Relaxed structures from a DFT study of these cases:
- a top Zr atom (originally bonded to 6 O) carrying 2 acac (the surface has 2 H on its O atoms) on bare monoclinic ZrO2(-111)
- a top Zr atom (originally bonded to 6 O) carrying 3 acac (the surface has 3 H on its O atoms) on bare monoclinic ZrO2(-111)
- the reaction Zr(acac)2* + Hacac(g) → Zr(acac)3* + H* (on O) at a top Zr atom (originally bonded to 6 O) on bare monoclinic ZrO2(-111)

They can include metastable forms and reference structures, such as a clean host or a free molecule. Learned potentials proposed many of the starting structures, and made any amorphous part.

A slab (C15H24O78Zr36), relaxed in r2SCAN+rVV10 with the first 36 atoms held:
153
Lattice="11.9703 0 0 -4.9808 11.1149 0 0 0 27.5" pbc="T T F"
O 8.003 3.232 6
O 2.352 6.937 6
O -3.298 10.642 6
O 10.682 0.442 6.446
O 5.031 4.147 6.446
O -0.619 7.852 6.446
O 4.436 0.532 6.537
O -1.214 4.237 6.537
O 5.106 7.942 6.537
O 8.232 0.659 6.926
Zr 9.528 2.347 6.899
O 2.582 4.364 6.926
Zr 3.877 6.052 6.899
O -3.069 8.069 6.926
Zr -1.773 9.757 6.899
O 1.8 2.027 7.142
O 8.12 5.732 7.142
O 2.47 9.437 7.142
Zr 3.832 2.599 7.155
Zr -1.819 6.304 7.155
Zr 4.501 10.009 7.155
Zr 6.307 0.128 7.431
Zr 0.589 0.353 7.428
Zr 0.657 3.833 7.431
Zr 6.909 4.058 7.428
Zr 6.976 7.538 7.431
Zr 1.258 7.763 7.428
O 5.876 2.143 7.948
O 0.226 5.848 7.948
O 6.546 9.553 7.948
O -0.562 2.257 8.149
O 5.758 5.962 8.149
O 0.108 9.667 8.149
O 8.593 3.098 8.498
O 2.943 6.803 8.498
O -2.708 10.508 8.498
O 3.778 2.977 9.128
O -1.865 6.683 9.138
O 4.45 10.408 9.134
O 6.701 0.217 9.511
O 1.043 3.921 9.503
O 7.369 7.631 9.507
O 0.247 0.309 9.731
O 0.917 7.725 9.736
O 6.559 4.009 9.75
Zr -0.117 5.768 10.047
Zr 5.564 2.064 10.058
O 4.916 7.876 10.139
Zr 6.209 9.485 10.053
O 4.244 0.475 10.166
O -1.41 4.174 10.182
Zr -0.281 2.29 10.271
Zr 6.044 6 10.269
Zr 0.399 9.716 10.285
Zr 2.972 7.336 10.499
Zr -2.682 11.016 10.51
Zr 8.61 3.606 10.565
O 4.1 5.431 10.64
O -1.542 9.14 10.633
O 9.769 1.733 10.687
Zr 2.799 3.841 10.729
Zr 8.448 0.146 10.787
Zr -2.858 7.561 10.754
O 8.107 5.617 11.05
O 1.764 1.904 11.087
O 2.45 9.319 11.083
O 7.301 1.981 11.315
O 1.653 5.697 11.285
O -3.987 9.406 11.288
O 4.5 2.89 11.638
O 5.165 10.255 11.648
O -1.087 6.613 11.675
O -0.152 2.928 12.288
O 6.123 6.592 12.276
O 0.468 10.319 12.291
O 3.319 7.363 12.622
H -0.991 3.167 12.714
O 8.849 3.713 12.71
O -2.341 11.085 12.663
O 8.148 0.105 12.915
O 2.465 3.796 12.866
O -3.171 7.498 12.854
O 0.184 0.226 13.296
Zr 1.476 1.824 13.313
Zr 7.751 5.564 13.296
Zr 2.132 5.814 13.339
O 6.46 3.956 13.412
Zr 2.133 9.31 13.36
Zr -3.575 9.527 13.426
Zr 7.735 2.164 13.503
O 0.934 7.61 13.494
Zr 4.516 3.331 13.597
Zr -1.076 7.111 13.612
Zr 5.22 10.651 13.648
O 5.778 1.597 13.871
Zr 5.164 7.275 13.879
O 6.494 8.942 13.897
Zr -0.485 11.028 13.885
O -1.557 9.015 14.133
O 9.716 1.507 14.302
O 3.328 1.792 14.348
O 3.932 5.418 14.265
O 0.313 5.43 14.355
O 3.986 9.101 14.374
H 0.141 4.489 14.556
O -2.428 5.801 14.576
O 6.634 6.312 14.794
O 1.023 10.091 14.808
O 0.431 2.581 14.897
H -2.13 5.099 15.176
O -3.24 10.576 15.413
O 7.854 2.784 15.659
H 5.811 4.5 15.757
Zr 10.842 1.989 15.886
O 6.001 10.945 15.914
H 5.142 2.838 16.058
C 5.766 3.654 16.452
O -1.341 4.012 16.56
C -3.269 10.13 16.593
C 7.145 3.101 16.666
H -0.405 6.7 16.665
H 4.347 9.136 16.741
H -1.256 9.469 16.717
C 6.239 10.054 16.84
C 7.513 9.692 17.223
H -2.024 6.33 17.271
C -1.96 10.056 17.317
H 5.311 3.988 17.383
C -0.622 4.715 17.365
C -0.96 6.174 17.449
H -1.552 11.069 17.377
C 5.032 9.5 17.513
O 9.513 1.645 17.58
O 0.325 1.912 17.572
C 7.582 2.933 17.991
H 4.512 10.318 18.019
C 0.438 4.219 18.116
H 7.609 9.083 18.112
H 2.952 2.463 18.204
C 0.885 2.88 18.153
H 5.276 8.708 18.218
H -2.045 9.643 18.32
C 8.709 2.21 18.383
H -0.663 6.602 18.405
H 0.976 4.934 18.723
H 6.935 3.305 18.774
C 2.134 2.558 18.925
H 2.022 1.594 19.421
H 2.398 3.329 19.646
C 9.005 2.024 19.845
H 10.009 2.406 20.048
H 9.021 0.957 20.075
H 8.286 2.524 20.491

A slab (C15H24O78Zr36), relaxed in r2SCAN+rVV10 with the first 36 atoms held:
153
Lattice="11.9703 0 0 -4.9808 11.1149 0 0 0 27.5" pbc="T T F"
O 8.003 3.232 6
O 2.352 6.937 6
O -3.298 10.642 6
O 10.682 0.442 6.446
O 5.031 4.147 6.446
O -0.619 7.852 6.446
O 4.436 0.532 6.537
O -1.214 4.237 6.537
O 5.106 7.942 6.537
O 8.232 0.659 6.926
Zr 9.528 2.347 6.899
O 2.582 4.364 6.926
Zr 3.877 6.052 6.899
O -3.069 8.069 6.926
Zr -1.773 9.757 6.899
O 1.8 2.027 7.142
O 8.12 5.732 7.142
O 2.47 9.437 7.142
Zr 3.832 2.599 7.155
Zr -1.819 6.304 7.155
Zr 4.501 10.009 7.155
Zr 6.307 0.128 7.431
Zr 0.589 0.353 7.428
Zr 0.657 3.833 7.431
Zr 6.909 4.058 7.428
Zr 6.976 7.538 7.431
Zr 1.258 7.763 7.428
O 5.876 2.143 7.948
O 0.226 5.848 7.948
O 6.546 9.553 7.948
O -0.562 2.257 8.149
O 5.758 5.962 8.149
O 0.108 9.667 8.149
O 8.593 3.098 8.498
O 2.943 6.803 8.498
O -2.708 10.508 8.498
O 3.778 2.958 9.127
O -1.872 6.685 9.142
O 4.442 10.387 9.141
O 6.698 0.21 9.51
O 1.042 3.911 9.501
O 7.366 7.628 9.512
O 0.253 0.307 9.727
O 0.917 7.724 9.739
O 6.561 4.003 9.753
Zr -0.126 5.771 10.046
Zr 5.57 2.051 10.059
Zr 6.208 9.486 10.067
O 4.236 0.469 10.191
O -1.397 4.171 10.211
O 4.919 7.881 10.185
Zr -0.282 2.284 10.256
Zr 6.048 5.993 10.266
Zr 0.399 9.716 10.285
Zr 2.967 7.322 10.501
Zr -2.692 10.99 10.521
O 9.752 1.736 10.616
Zr 8.608 3.592 10.561
O 4.093 5.42 10.601
O -1.547 9.138 10.635
Zr 2.805 3.837 10.716
Zr 8.457 0.153 10.795
Zr -2.87 7.568 10.776
O 1.765 1.889 11.095
O 8.121 5.613 11.056
O 2.459 9.312 11.091
O 7.302 1.966 11.317
O 1.641 5.679 11.284
O -4.005 9.408 11.314
O 4.514 2.891 11.635
O -1.095 6.617 11.677
O 5.232 10.366 11.664
O -0.228 2.748 12.309
O 6.1 6.504 12.273
O 0.463 10.331 12.283
O 3.322 7.307 12.608
H -1.05 3.036 12.738
O 8.863 3.669 12.693
O -2.463 11.064 12.722
O 2.473 3.784 12.842
O 8.148 0.091 12.924
O -3.176 7.494 12.887
Zr 1.506 1.836 13.305
Zr 7.765 5.533 13.287
Zr 2.127 5.784 13.345
Zr 2.11 9.288 13.336
O 6.475 3.935 13.435
O 0.931 7.602 13.433
Zr 7.773 2.144 13.539
Zr 4.544 3.311 13.591
Zr -1.066 7.104 13.609
Zr -3.595 9.479 13.555
O 6.42 8.9 13.725
Zr 5.155 10.586 13.703
O 0.196 0.29 13.922
O 5.794 1.589 13.886
Zr 5.156 7.225 13.863
Zr -0.467 11.02 13.898
O -1.513 9.048 14.068
O 3.341 1.769 14.34
O 3.931 5.376 14.285
O 3.933 9.046 14.342
O 9.745 1.434 14.379
O 0.325 5.468 14.387
O -2.388 5.713 14.504
H 0.2 4.523 14.647
O 6.662 6.309 14.779
O 1.031 10.08 14.803
O 0.613 2.815 14.855
H -2.042 4.905 14.918
O 7.896 2.92 15.546
Zr -0.736 1.731 15.738
O -3.566 9.337 15.722
H 5.714 4.603 16.081
O 5.576 10.694 16.066
O -1.58 3.647 16.258
H 6.288 8.121 16.28
H 5.514 2.85 16.409
H -2.316 7.304 16.419
C 7.498 3.608 16.526
H 4.521 8.272 16.481
C -2.539 9.434 16.471
O 0.999 0.796 16.64
C 6.023 3.765 16.723
H -0.789 8.23 16.656
H 2.741 2.759 16.796
C -1.854 8.168 16.9
C 5.492 8.481 16.94
C -2.027 10.656 16.935
C 2.205 0.733 16.99
C 5.616 9.958 17.111
C 9.785 4.209 17.245
C 8.405 4.242 17.398
H -1.075 10.634 17.452
C 2.816 1.979 17.559
H 5.754 4.009 17.75
H -0.619 5.56 17.714
O 10.726 1.662 17.867
H 3.854 1.845 17.856
H 5.559 7.957 17.891
H -1.927 8.053 17.985
H 7.999 4.803 18.229
C -1.294 4.882 18.242
H 2.225 2.306 18.419
C 5.729 10.475 18.405
C 10.715 0.718 18.719
H -0.676 4.113 18.711
H -1.846 5.426 19.006
H 5.727 9.769 19.223
C 10.687 1.154 20.156
H 9.837 1.823 20.306
H -0.381 1.731 20.37
H 10.622 0.317 20.849
